Relaxed structures: amorphous Hf50La39Si11 oxynitride with 47% N

A learned potential made each cell by melting and quenching, and DFT then relaxed it at 0 K.

A cell of the glass, with its volume free (Hf21La16N28O32Si4), relaxed in r2SCAN+rVV10:
101
Lattice="11.5088 0 0 0 11.5088 0 0 0 11.5088" pbc="T T T"
La 9.371 1.07 0.093
O 1.944 2.989 0.254
N 4.883 6.336 0.436
O 4.982 10.232 0.668
Si 4.813 0.419 0.973
Hf 4.351 8.18 1.163
N 8.496 9.115 1.521
La 0.974 7.732 1.708
N 6.29 0.694 1.784
Hf 6.979 2.912 1.85
La 11.144 4.308 1.806
La 1.004 0.061 1.904
O 9.056 2.783 1.893
N 6.903 5.016 1.862
O 2.725 9.564 1.937
O 3.553 0.788 1.957
Hf 7.807 7.004 2.01
N 10.104 0.171 2.071
Hf 2.73 2.88 2.089
N 2.618 4.928 2.077
N 4.856 3.118 2.2
O 9.729 6.416 2.152
Hf 4.706 5.204 2.329
O 6.071 8.287 2.347
Hf 6.654 10.286 2.49
O 3.55 7.342 2.761
O 0.249 9.536 2.925
N 0.939 2.303 3.014
Hf 9.739 9.91 2.989
N 0.492 6.112 3.447
Hf 5.216 1.438 3.715
La 9.412 1.643 3.838
Hf 3.344 9.538 3.833
O 8.064 10.648 3.892
N 6.985 2.399 3.974
O 7.874 6.783 4.048
N 5.234 10.566 4.079
Hf 2.414 6.202 4.2
Hf 10.152 6.519 4.236
N 4.602 5.322 4.343
O 9.419 4.485 4.551
N 3.821 2.447 4.829
N 10.109 8.509 4.799
N 2.229 10.938 4.753
O 10.906 11.393 4.844
La 6.959 4.672 4.969
N 2.188 8.136 5.016
Hf 0.575 9.586 5.098
La 1.53 1.776 5.197
Si 3.92 4.093 5.343
La 7.266 8.722 5.307
N 2.355 4.694 5.727
O 10.796 2.466 6.018
O 10.764 6.031 6.269
Hf 9.931 4.141 6.47
O 5.018 4.194 6.607
La 4.285 10.56 6.768
O 8.102 3.581 6.931
O 7.882 7.044 6.876
O 5.556 8.76 6.873
La 10.297 0.337 7.014
O 8.461 10.049 7.029
O 0.081 9.838 7.079
La 10.01 8.089 7.392
La 1.287 5.624 7.518
O 0.582 0.828 8.312
O 10.726 4.353 8.42
O 5.858 11.336 8.355
Hf 4.278 4.222 8.455
La 6.451 7.239 8.538
N 5.593 2.592 8.744
Hf 7.853 10.771 8.739
O 8.531 1.225 8.841
Hf 7.519 3 8.814
O 2.358 3.853 8.753
N 4.019 6.282 8.792
N 0.97 7.671 9.006
N 3.495 9.859 9.021
Hf 2.957 7.941 9.369
N 7.704 4.97 9.499
La 0.537 10.365 9.608
N 9.761 7.2 9.683
N 9.57 10.289 9.781
La 0.673 2.533 9.852
Hf 9.728 5.102 10.015
N 6.9 9.351 10.001
Hf 5.102 10.565 10.006
Si 11.379 7.287 10.305
Si 5.424 2.442 10.456
O 4.637 3.946 10.606
N 4.689 0.973 10.892
Hf 8.786 8.724 10.943
O 10.193 3.341 10.973
N 0.141 5.811 11.148
O 0.229 0.564 11.167
N 6.941 2.837 11.179
La 2.68 5.237 11.203
Hf 6.505 5.168 11.297
O 2.743 7.855 11.326
O 11.261 8.6 11.342
O 7.68 6.878 11.443

A cell of the glass, with its volume free (Hf20La16N28O32Si5), relaxed in r2SCAN+rVV10:
101
Lattice="11.3966 0 0 0 11.3966 0 0 0 11.3966" pbc="T T T"
O 2.66 4.674 0.047
N 0.308 6.844 0.371
O 10.297 2.287 0.475
Hf 2.3 6.803 0.494
La 0.379 9.628 0.455
N 7.365 0.965 0.725
Hf 8.789 3.603 0.914
N 2.652 8.828 1.138
La 7.941 10.038 1.129
O 5.065 6.737 1.172
Hf 9.568 6.842 1.164
O 1.314 0.984 1.391
O 6.876 4.079 1.468
N 4.896 2.14 1.678
O 10.184 10.856 1.818
N 7.647 7.052 1.932
La 3.451 0.253 2.006
La 4.273 4.399 2.003
Hf 10.893 1.311 2.224
N 9.68 5.014 2.328
Si 6.066 7.423 2.324
O 2.597 6.188 2.419
N 5.784 9.121 2.394
O 10.414 7.95 2.638
Hf 7.032 1.597 2.713
N 8.987 2.456 2.847
N 0.246 3.275 3.033
La 0.479 5.995 3.227
O 7.908 11.066 3.219
Si 10.032 3.699 3.43
La 3.291 8.297 3.425
O 5.465 6.682 3.749
O 5.604 0.506 3.857
La 7.51 5.123 3.899
O 3.299 3.583 4.022
La 10.17 9.749 4.008
O 6.251 3.064 4.077
N 2.861 0.885 4.227
Hf 6.365 10.09 4.184
O 0.028 0.672 4.251
N 1.199 9.235 4.339
Hf 1.559 2.556 4.378
Hf 4.551 2.066 4.691
N 9.686 4.128 5.027
O 4.573 9.64 5.032
O 2.733 6.755 5.399
Hf 1.752 11.002 5.373
N 0.149 6.231 5.546
O 8.758 6.505 5.726
N 7.533 9.902 5.945
O 6.359 5.277 6.011
Si 10.072 5.512 5.958
Hf 4.663 6.325 6.02
Hf 0.963 8.125 6.104
N 1.228 3.412 6.15
O 10.558 9.058 6.319
La 10.35 2.161 6.639
N 4.33 1.853 6.66
Hf 1.798 5.283 6.81
N 1.125 0.863 6.867
N 2.183 9.663 7.027
O 5.589 7.677 7.132
La 5.208 10.24 7.173
Hf 7.435 6.726 7.28
Hf 8.985 9.785 7.35
N 3.866 5.083 7.387
Hf 2.498 2.236 7.517
O 10.124 5.142 7.578
N 8.301 2.567 7.834
La 6.04 3.313 7.776
O 10.17 11.362 7.878
N 1.366 6.937 7.953
N 8.739 7.974 8.38
Hf 0.816 11.052 8.594
N 7.304 5.327 8.656
Hf 2.526 8.469 8.73
O 1.946 3.919 8.77
Hf 8.968 4.074 8.967
O 10.666 2.865 9.197
N 4.102 10.036 9.177
N 2.492 1.01 9.292
O 5.33 1.246 9.284
O 8.044 10.265 9.334
La 10.906 7.017 9.442
Hf 3.479 5.053 9.554
N 0.882 9.181 9.579
Si 3.992 0.278 9.666
La 9.128 1.012 9.907
Si 8.253 8.684 9.852
N 3.515 7.042 10.104
O 5.075 3.974 10.219
O 11.347 0.284 10.309
O 7.78 3.109 10.505
O 6.81 8.192 10.453
La 1.02 2.551 10.723
La 6.676 5.755 10.914
O 9.15 5.303 11.004
N 9.394 8.521 11.112
La 4.693 8.969 11.244
O 4.423 0.209 11.273
Hf 5.831 2.004 11.253

A cell of the glass, with its volume free (Hf20La15N27O30Si4), relaxed in r2SCAN+rVV10:
96
Lattice="11.2165 0 0 0 11.2165 0 0 0 11.2165" pbc="T T T"
N 8.596 0.776 0.023
Hf 0.987 8.945 0.059
Hf 6.995 10.625 0.106
O 4.005 6.677 0.389
O 5.409 9.188 0.408
O 0.176 3.966 0.618
La 8.63 7.653 0.588
O 2.644 9.257 1.066
N 5.759 0.63 1.258
Hf 9.898 10.832 1.379
O 7.113 4.347 1.533
O 9.36 5.579 1.465
N 10.981 9.036 1.614
N 8.091 9.658 1.562
La 4.953 4.942 1.721
N 10.904 1.518 1.823
La 7.673 2.219 1.845
Hf 4.435 8.116 1.773
O 2.714 4.354 2.177
O 6.16 7.019 2.236
La 2.075 2.087 2.42
Hf 10.753 4.551 2.473
Hf 7.683 5.651 3.06
Hf 5.357 0.032 3.174
O 8.761 7.389 3.161
O 4.099 9.601 3.211
O 3.234 6.997 3.28
La 1.372 8.745 3.386
N 9.223 0.063 3.521
N 9.226 3.6 3.517
N 0.364 6.18 3.624
Hf 8.399 9.328 3.617
O 3.809 1.214 3.835
O 0.866 3.455 3.764
Hf 10.425 1.676 3.872
Hf 2.197 5.321 3.866
O 6.568 1.556 4.004
N 5.973 4.881 4.139
O 0.96 0.683 4.323
N 6.579 10.006 4.291
O 10.421 8.768 4.505
Hf 10.115 6.835 4.97
N 8.231 5.945 5.15
Hf 7.745 0.419 5.341
La 4.687 8.588 5.31
La 5.132 2.887 5.496
O 1.999 9.521 5.514
Hf 2.64 0.537 5.583
Hf 8.839 3.756 5.605
O 3.168 5.019 5.554
Si 6.624 5.508 5.627
N 9.425 1.717 5.842
O 8.478 9.878 6.053
La 10.837 10.43 6.143
O 2.998 2.376 6.254
N 10.48 4.6 6.389
N 4.208 10.577 6.507
N 6.976 4.068 6.602
N 5.72 6.537 6.702
O 6.592 1.102 6.861
N 10.643 7.295 6.996
N 1.437 0.37 7.255
Hf 3.704 5.751 7.321
La 0.804 2.944 7.421
Si 10.166 5.734 7.624
N 3.004 7.669 7.736
Hf 2.519 9.841 7.734
Hf 5.303 0.059 8.141
La 8.262 8.491 8.124
O 8.621 5.834 8.154
O 2.045 5.109 8.283
O 9.782 10.754 8.294
Hf 6.693 5.212 8.41
Hf 1.037 7.072 8.515
La 8.34 1.485 8.792
N 4.676 4.632 8.805
O 0.779 9.212 8.834
N 10.976 5.528 9.106
N 6.73 10.253 9.183
O 4.973 1.751 9.262
N 10.397 2.582 9.301
N 3.764 10.296 9.271
Si 10.603 10.028 9.469
O 6.891 6.988 9.646
N 7.032 3.585 9.706
La 4.821 8.024 9.698
Si 5.318 3.321 9.776
N 9.717 8.713 10.045
La 9.41 4.56 10.392
O 1.492 7.12 10.502
La 2.222 4.774 10.684
N 0.165 10.9 10.738
La 3.679 0.434 11.042
Hf 0.029 1.772 10.961
O 1.999 2.1 11.082
O 4.483 3.401 11.192

A cell of the glass, with its volume free (Hf20La16N28O32Si5), relaxed in r2SCAN+rVV10:
101
Lattice="11.4131 0 0 0 11.4131 0 0 0 11.4131" pbc="T T T"
N 5.743 2.855 0.244
O 6.636 0.343 0.271
N 5.875 5.552 0.283
N 9.235 2.342 0.61
O 3.92 11.246 0.586
O 10.741 11.372 0.707
La 1.755 0.375 1.027
O 0.695 6.302 0.973
La 3.186 5.726 1.125
O 8.397 7.193 1.074
O 0.548 2.434 1.173
Si 6.017 4.179 1.287
La 9.624 4.649 1.284
Hf 4.036 9.278 1.405
La 7.792 10.294 1.655
N 10.563 8.825 1.951
La 5.116 1.18 2.109
Hf 10.135 1.366 2.213
O 7.405 4.098 2.153
N 4.038 7.463 2.371
Si 9.333 7.68 2.375
O 5.558 10.037 2.363
O 4.855 4.273 2.458
O 2.269 9.884 2.609
O 2.909 1.789 2.72
O 8.445 0.664 2.986
N 1.981 4.88 3.029
La 6.394 6.624 2.998
Hf 1.078 3.072 3.055
N 9.924 6.282 3.133
O 0.329 0.319 3.223
N 10.343 3.092 3.413
Hf 0.574 6.338 3.429
N 8.143 8.45 3.353
Hf 0.326 9.654 3.397
O 5.92 1.555 4.283
La 7.928 2.866 4.372
N 1.112 8.059 4.521
La 3.739 3.832 4.56
O 7.448 5.246 4.601
La 3.642 8.348 4.649
La 2.201 0.51 4.938
N 1.699 2.705 4.956
O 5.371 6.982 5.02
O 4.119 10.622 5.032
O 10.405 10.118 5.075
Hf 9.361 5.799 5.197
Hf 8.57 9.169 5.153
N 0.054 5.602 5.312
Hf 5.545 0.283 5.836
N 6.853 9.985 5.827
N 8.979 7.492 6.247
La 11.303 3.272 6.298
O 9.4 1.148 6.48
N 3.967 1.589 6.536
Hf 0.781 7.155 6.467
N 8.913 4.293 6.653
N 4.709 4.385 6.682
O 6.519 2.235 6.824
La 6.452 6.127 6.822
Hf 10.629 11.011 6.992
N 2.69 6.851 7.054
N 0.976 0.532 7.165
Si 4.982 2.805 7.242
O 0.005 8.909 7.382
Si 6.81 9.748 7.517
Hf 8.323 2.244 7.827
N 1.688 3.733 7.95
O 5.955 11.091 7.945
Hf 2.473 1.937 8.086
Hf 3.149 5.119 8.07
O 10.979 6.27 8.118
O 6.054 8.413 8.131
N 8.474 9.762 8.07
Hf 9.719 8 8.211
O 10.169 2.92 8.445
O 3.295 10.227 8.544
Hf 9.404 4.852 8.748
N 4.469 2.781 8.908
O 8.276 6.593 8.852
O 5.055 5.892 9
La 3.698 8.101 9.107
Hf 1.409 10.659 9.116
N 10.65 10.78 9.255
N 8.309 0.889 9.384
N 7.593 3.662 9.408
Si 8.939 10.735 9.438
La 4.739 0.306 9.896
N 2.001 1.008 9.911
O 2.401 6.028 9.949
Hf 5.701 4.176 9.966
O 10.462 7.812 10.185
La 11.052 2.115 10.362
Hf 0.393 6.274 10.421
N 10.563 4.719 10.468
La 6.937 7.444 10.59
N 1.428 9.502 10.833
O 8.621 9.816 10.794
Hf 7.613 1.972 10.991
O 4.922 8.697 11.063
Hf 10.873 9.505 11.295

A cell of the glass, with its volume free (Hf20La16N28O30Si4), relaxed in r2SCAN+rVV10:
98
Lattice="11.3551 0 0 0 11.3551 0 0 0 11.3551" pbc="T T T"
O 0.479 9.026 0.034
N 4.484 1.43 0.106
La 9.737 7.823 0.227
La 2.936 8.009 0.17
Hf 6.637 9.394 0.155
N 4.582 9.805 0.279
La 9.34 0.415 0.426
La 9.775 3.974 0.353
La 6.12 5.918 0.849
N 1.733 0.115 0.904
Hf 6.435 2.038 0.896
Hf 1.867 2.124 0.994
O 1.243 4.339 1.005
N 6.9 11.336 1.196
O 11.177 2.124 1.476
N 8.396 2.467 1.601
O 4.246 6.835 1.735
N 7.633 8.519 1.906
La 4.07 11.107 2.135
N 5.797 3.571 2.222
O 10.867 7.517 2.413
O 2.698 9.095 2.387
O 3.089 2.199 2.536
N 9.394 4.886 2.716
Hf 7.516 10.346 2.921
N 9.511 11.24 2.929
La 0.302 5.221 3.021
La 0.551 9.629 2.967
Hf 9.922 1.993 3.094
Hf 7.64 3.922 3.205
O 5.333 9.642 3.74
Hf 4.25 3.362 3.752
La 8.808 7.315 3.844
La 3.928 7.745 3.812
O 6.432 0.553 4.022
O 7.098 5.623 4.239
N 11.166 2.977 4.396
O 3.926 5.23 4.537
N 8.323 2.514 4.589
O 1.884 8.646 4.886
O 7.772 9.614 4.904
O 0.723 -0.001 5.109
Si 6.904 1.697 5.146
N 0.818 6.13 5.149
N 2.789 2.887 5.233
N 10.448 8.565 5.177
N 5.548 2.754 5.28
La 9.626 11.049 5.471
Si 0.631 7.796 5.589
Hf 5.888 10.404 5.58
Hf 1.059 1.942 5.696
O 4.152 0.085 5.91
Hf 2.228 4.846 5.934
La 9.832 3.985 6.156
La 5.936 5.019 6.18
N 7.147 0.69 6.553
O 4.983 8.936 6.619
Hf 3.969 1.924 6.803
O 9.365 6.233 6.833
La 2.264 10.175 6.878
N 0.794 3.813 7.089
O 10.481 1.662 7.268
O 2.832 6.127 7.274
N 0.659 8.191 7.27
Hf 9.924 8.255 7.298
N 2.105 1.283 7.485
O 7.601 3.701 7.609
N 9.937 10.366 7.801
O 4.098 3.865 7.942
O 7.81 8.419 7.934
N 5.823 6.311 8.034
Hf 7.027 1.932 8.338
La 0.579 6.096 8.435
Hf 5.652 8.3 8.437
Si 10.18 0.558 8.453
N 5.027 1.45 8.608
Hf 0.931 2.514 8.751
Hf 3.968 5.813 8.924
La 7.984 5.98 8.937
Hf 8.087 10.165 8.915
O 8.652 0.904 9.143
O 10.027 7.348 9.222
O 3.941 7.838 9.324
N 6.128 10.225 9.366
O 2.666 10.411 9.401
N 11.233 0.831 9.743
N 11.353 4.157 9.897
Hf 4.448 2.91 9.983
Hf 4.441 11.167 10.084
N 2.221 5.896 10.215
O 6.781 2.679 10.348
N 2.334 2.954 10.365
O 4.958 4.816 10.481
O 6.517 7.587 10.486
Hf 1.091 10.707 10.569
Si 1.496 4.47 10.726
N 8.669 9.778 10.751
O 8.432 5.721 11.216

A cell of the glass, with its volume free (Hf20La16N28O32Si5), relaxed in r2SCAN+rVV10:
101
Lattice="11.5186 0 0 0 11.5186 0 0 0 11.5186" pbc="T T T"
La 8.596 5.164 0.347
N 1.405 6.921 0.258
Hf 7.597 8.446 0.319
Hf 10.95 7.802 0.472
N 2.293 3.258 0.553
O 7.233 10.339 0.612
O 10.431 0.095 0.655
O 5.336 1.866 0.917
Hf 2.304 8.656 1.006
Hf 4.222 3.465 1.133
O 8.363 1.326 1.162
Hf 5.131 6.434 1.243
N 10.846 3.32 1.294
N 7.099 6.778 1.605
O 2.467 10.675 1.64
O 9.202 8.803 1.656
Hf 8.804 10.956 1.811
Hf 0.333 10.715 1.879
N 10.579 6.332 2.059
N 3.741 7.687 2.19
Hf 1.258 2.753 2.258
N 5.165 4.73 2.55
N 0.563 8.671 2.45
O 8.361 4.441 2.57
La 7.126 2.432 2.669
O 0.952 0.891 2.935
O 3.317 2.497 3.007
Hf 10.405 4.564 2.98
La 1.537 6.479 2.993
O 7.39 0.04 3.099
N 10.209 10.568 3.254
Hf 10.221 8.409 3.461
N 0.89 4.225 3.645
Hf 7.101 5.893 3.586
La 3.141 0.289 3.73
O 5.134 10.301 3.76
Hf 4.36 8.436 3.953
Si 6.381 11.277 4.319
N 8.455 7.23 4.379
O 5.608 1.214 4.513
O 8.909 2.168 4.451
N 5.688 7.103 4.61
La 4.693 3.549 4.709
O 2.673 8.088 4.924
N 7.003 4.144 4.966
N 0.028 6.824 4.964
O 9.751 4.577 5.093
La 9.895 0.054 5.373
Si 8.499 3.463 5.362
N 10.215 8.96 5.528
O 0.954 10.492 5.602
N 7.256 10.58 5.571
Hf 7.099 8.516 5.672
Hf 9.708 6.613 5.89
Hf 0.813 8.45 6.044
O 3.396 0.323 6.095
La 1.078 4.841 6.114
O 3.297 4.392 6.381
O 5.263 8.931 6.465
La 4.191 6.789 6.766
O 8.733 2.999 6.951
Hf 1.655 0.101 7.126
Si 9.69 9.045 7.132
O 1.834 6.931 7.151
N 8.352 7.892 7.237
La 5.273 11.151 7.339
N 0.037 1.576 7.448
O 10.13 5.399 7.607
O 9.491 10.578 7.584
Hf 10.478 3.444 8.04
N 10.932 8.178 7.969
O 5.455 5.024 8.164
N 1.615 10.227 8.559
N 2.569 1.424 8.706
La 3.714 3.476 8.748
N 1.007 3.812 8.664
O 5.647 2.016 8.786
La 7.316 3.541 8.838
Si 1.006 2.066 8.851
N 4.269 7.647 8.91
Hf 9.394 7.076 9.07
La 1.658 7.962 9.31
N 5.114 10.514 9.61
O 7.693 5.931 9.665
La 10.526 10.645 9.745
Hf 5.626 6.276 9.765
O 9.889 3.527 9.856
O 8.816 0.833 9.973
Si 4.731 8.912 10.024
O 0.25 1.49 10.239
N 9.185 8.49 10.518
La 2.583 11.375 10.491
O 10.507 6.236 10.56
La 6.582 0.691 10.812
O 3.273 9.112 10.829
La 0.68 4.636 11.043
O 7.779 3.175 11.13
N 5.712 7.947 11.085
N 4.816 5.016 11.158
Hf 9.771 1.991 11.352
N 0.527 9.581 11.427
